Relaxed structures from a DFT study of Pd on Cu's site at the 1/2⟨110⟩ edge dislocation in Cu (Fm-3m)

They can include metastable forms and reference structures, such as a clean host or a free molecule. Learned potentials proposed many of the starting structures, and made any amorphous part.

The defect in the perfect supercell (Cu287Pd), relaxed in PBEsol with the first 48 atoms held:
288
Lattice="20.1574 0 0 10.0787 18.5157 0 0 0 8.7284" pbc="T T T"
Cu 5.039 6.172 0
Cu 7.559 6.172 0
Cu 10.079 6.172 0
Cu 12.598 6.172 0
Cu 8.819 2.057 0.727
Cu 16.378 8.229 0.727
Cu 18.898 8.229 0.727
Cu 21.417 8.229 0.727
Cu 18.898 14.401 0.727
Cu 7.559 4.115 1.455
Cu 10.079 4.115 1.455
Cu 17.638 10.287 1.455
Cu 20.157 10.287 1.455
Cu 8.819 0 2.182
Cu 6.299 6.172 2.182
Cu 8.819 6.172 2.182
Cu 11.339 6.172 2.182
Cu 18.898 12.344 2.182
Cu 15.118 8.229 2.91
Cu 17.638 8.229 2.91
Cu 20.157 8.229 2.91
Cu 22.677 8.229 2.91
Cu 8.819 4.115 3.637
Cu 18.898 10.287 3.637
Cu 5.039 6.172 4.364
Cu 7.559 6.172 4.364
Cu 10.079 6.172 4.364
Cu 12.598 6.172 4.364
Cu 8.819 2.057 5.092
Cu 16.378 8.229 5.092
Cu 18.898 8.229 5.092
Cu 21.417 8.229 5.092
Cu 18.898 14.401 5.092
Cu 7.559 4.115 5.819
Cu 10.079 4.115 5.819
Cu 17.638 10.287 5.819
Cu 20.157 10.287 5.819
Cu 8.819 0 6.546
Cu 6.299 6.172 6.546
Cu 8.819 6.172 6.546
Cu 11.339 6.172 6.546
Cu 18.898 12.344 6.546
Cu 15.118 8.229 7.274
Cu 17.638 8.229 7.274
Cu 20.157 8.229 7.274
Cu 22.677 8.229 7.274
Cu 8.819 4.115 8.001
Cu 18.898 10.287 8.001
Cu 0.022 0.035 0.009
Cu 2.531 0.006 0.001
Cu 5.045 0.002 0.002
Cu 7.561 0 0
Cu 10.077 0.001 0
Cu 12.593 0.002 0.002
Cu 15.107 0.005 0.001
Cu 17.617 0.036 0.009
Cu 15.117 6.174 0
Cu 22.678 6.174 0
Cu 7.557 12.332 0.004
Cu 10.081 12.331 0.005
Cu 12.599 12.343 0.001
Cu 15.119 12.344 0
Cu 17.639 12.344 0
Cu 20.158 12.344 0
Cu 22.677 12.343 -0.001
Cu 25.197 12.343 0
Cu 1.267 2.069 0.729
Cu 3.784 2.061 0.729
Cu 6.301 2.059 0.728
Cu 11.336 2.058 0.728
Cu 13.854 2.06 0.729
Cu 16.371 2.068 0.729
Cu 18.898 2.071 0.726
Cu 6.298 8.227 0.729
Cu 8.819 8.226 0.729
Cu 11.339 8.227 0.729
Cu 13.858 8.23 0.728
Cu 23.937 8.23 0.728
Cu 11.34 14.402 0.729
Cu 13.861 14.401 0.726
Cu 16.38 14.401 0.726
Cu 21.416 14.401 0.727
Cu 23.935 14.401 0.726
Cu 26.456 14.401 0.729
Cu 8.819 14.367 0.754
Cu 2.523 4.119 1.456
Cu 5.041 4.116 1.455
Cu 12.597 4.116 1.455
Cu 15.115 4.119 1.456
Cu 17.637 4.121 1.453
Cu 20.159 4.121 1.453
Cu 7.558 10.281 1.458
Cu 10.08 10.281 1.458
Cu 12.599 10.287 1.456
Cu 15.119 10.287 1.455
Cu 22.677 10.286 1.455
Cu 25.197 10.286 1.456
Cu 10.102 16.459 1.487
Cu 12.612 16.46 1.458
Cu 15.125 16.459 1.456
Cu 17.64 16.459 1.455
Cu 20.156 16.459 1.455
Cu 22.67 16.459 1.455
Cu 25.184 16.459 1.457
Cu 27.694 16.459 1.488
Cu 1.269 0.007 2.184
Cu 3.785 0.003 2.185
Cu 6.302 0.001 2.184
Cu 11.336 0.001 2.183
Cu 13.853 0.002 2.185
Cu 16.368 0.006 2.185
Cu 18.897 0.003 2.176
Cu 3.78 6.174 2.183
Cu 13.857 6.174 2.183
Cu 16.377 6.174 2.182
Cu 18.898 6.175 2.181
Cu 21.418 6.174 2.182
Cu 8.819 12.333 2.192
Cu 11.339 12.343 2.184
Cu 13.86 12.343 2.182
Cu 16.38 12.343 2.182
Cu 21.417 12.343 2.181
Cu 23.936 12.343 2.181
Cu 26.457 12.343 2.184
Cu 2.524 2.061 2.911
Cu 5.042 2.059 2.911
Cu 7.56 2.058 2.91
Cu 10.078 2.058 2.91
Cu 12.596 2.059 2.911
Cu 15.114 2.061 2.911
Cu 17.636 2.061 2.904
Cu 20.159 2.061 2.904
Cu 5.04 8.23 2.91
Cu 7.559 8.227 2.911
Cu 10.079 8.227 2.911
Cu 12.598 8.23 2.91
Cu 10.082 14.396 2.921
Cu 12.603 14.4 2.907
Cu 15.121 14.4 2.908
Cu 17.639 14.401 2.909
Cu 20.157 14.401 2.909
Cu 22.675 14.4 2.908
Cu 25.193 14.399 2.907
Cu 27.714 14.396 2.921
Cu 3.781 4.116 3.638
Cu 6.3 4.116 3.638
Cu 11.338 4.115 3.637
Cu 13.857 4.116 3.637
Cu 16.378 4.115 3.636
Cu 18.898 4.119 3.632
Cu 21.417 4.115 3.635
Cu 6.299 10.286 3.639
Cu 8.819 10.282 3.642
Cu 11.339 10.286 3.639
Cu 13.86 10.285 3.637
Cu 16.379 10.286 3.637
Cu 21.417 10.285 3.636
Cu 23.936 10.285 3.636
Cu 11.352 16.459 3.637
Cu 13.867 16.459 3.637
Cu 16.382 16.458 3.637
Cu 18.898 16.458 3.637
Cu 21.413 16.459 3.636
Cu 23.928 16.458 3.637
Cu 26.443 16.458 3.637
Cu 28.976 16.458 3.637
Cu 0.002 0.005 4.353
Cu 2.523 0.002 4.367
Cu 5.042 0.001 4.366
Cu 7.56 0 4.365
Cu 10.078 0 4.365
Cu 12.595 0.001 4.366
Cu 15.114 0.001 4.367
Cu 17.634 0.005 4.354
Cu 15.118 6.171 4.364
Cu 17.637 6.174 4.362
Cu 20.158 6.173 4.363
Cu 22.677 6.171 4.364
Cu 7.558 12.34 4.37
Cu 10.08 12.34 4.37
Cu 12.603 12.341 4.363
Cu 15.121 12.342 4.363
Cu 17.639 12.344 4.364
Cu 20.157 12.343 4.363
Cu 22.675 12.342 4.362
Cu 25.193 12.34 4.363
Cu 1.26 2.058 5.09
Cu 3.781 2.058 5.093
Cu 6.3 2.058 5.093
Cu 11.337 2.058 5.092
Cu 13.856 2.058 5.093
Cu 16.377 2.058 5.09
Cu 18.898 2.067 5.083
Cu 6.298 8.227 5.092
Cu 8.819 8.226 5.093
Cu 11.339 8.227 5.092
Cu 13.859 8.227 5.091
Cu 23.936 8.227 5.091
Cu 8.819 14.398 5.099
Cu 11.348 14.394 5.09
Cu 13.864 14.399 5.09
Cu 16.381 14.4 5.091
Cu 21.415 14.4 5.09
Cu 23.931 14.399 5.089
Cu 26.447 14.394 5.09
Cu 2.52 4.114 5.818
Cu 5.04 4.115 5.819
Cu 12.598 4.114 5.819
Cu 15.117 4.115 5.818
Cu 17.637 4.12 5.816
Cu 20.158 4.12 5.816
Cu 7.558 10.28 5.821
Cu 10.08 10.28 5.821
Cu 12.601 10.282 5.819
Cu 15.12 10.285 5.819
Cu 22.675 10.285 5.819
Cu 25.194 10.282 5.818
Cu 10.101 16.457 5.787
Cu 12.611 16.457 5.817
Cu 15.125 16.458 5.819
Cu 17.64 16.458 5.819
Cu 20.156 16.458 5.819
Cu 22.67 16.458 5.818
Cu 25.183 16.457 5.817
Cu 27.694 16.457 5.788
Cu 1.26 0 6.545
Cu 3.782 0 6.548
Cu 6.3 0 6.547
Cu 11.337 0 6.548
Cu 13.855 0 6.548
Cu 16.377 -0.001 6.545
Cu 18.897 0.033 6.521
Cu 3.779 6.171 6.546
Cu 13.858 6.171 6.546
Cu 16.377 6.174 6.545
Cu 18.898 6.175 6.545
Cu 21.418 6.174 6.545
Cu 8.819 12.33 6.548
Cu 11.346 12.333 6.545
Cu 13.863 12.341 6.545
Cu 16.38 12.343 6.546
Cu 21.416 12.343 6.545
Cu 23.932 12.34 6.545
Cu 26.449 12.332 6.545
Cu 2.52 2.058 7.274
Cu 5.04 2.058 7.275
Cu 7.559 2.058 7.274
Cu 10.078 2.058 7.274
Cu 12.597 2.058 7.274
Cu 15.117 2.058 7.273
Cu 17.635 2.069 7.27
Cu 20.16 2.069 7.27
Cu 5.038 8.227 7.274
Cu 7.558 8.226 7.275
Cu 10.079 8.226 7.275
Cu 12.599 8.227 7.274
Cu 10.1 14.364 7.265
Cu 12.609 14.396 7.273
Cu 15.123 14.399 7.272
Cu 17.639 14.4 7.273
Cu 20.156 14.401 7.273
Cu 22.672 14.399 7.272
Cu 25.186 14.395 7.273
Cu 27.694 14.365 7.266
Cu 3.78 4.115 8.001
Cu 6.299 4.115 8.001
Cu 11.338 4.115 8.001
Cu 13.858 4.115 8.001
Cu 16.376 4.12 8
Cu 18.898 4.122 7.999
Cu 21.419 4.12 8
Cu 6.298 10.281 8.003
Cu 8.819 10.279 8.004
Cu 11.34 10.281 8.003
Cu 13.859 10.286 8.001
Cu 16.378 10.286 8.001
Cu 21.417 10.286 8.001
Cu 23.937 10.286 8.001
Cu 11.382 16.458 8.001
Cu 13.873 16.459 8.001
Cu 16.384 16.458 8.001
Cu 18.898 16.459 8.001
Cu 21.412 16.458 8.001
Cu 23.922 16.458 8.001
Cu 26.413 16.458 8.002
Pd 28.976 16.457 8.002
Cu 17.637 6.175 8.727
Cu 20.158 6.175 8.727
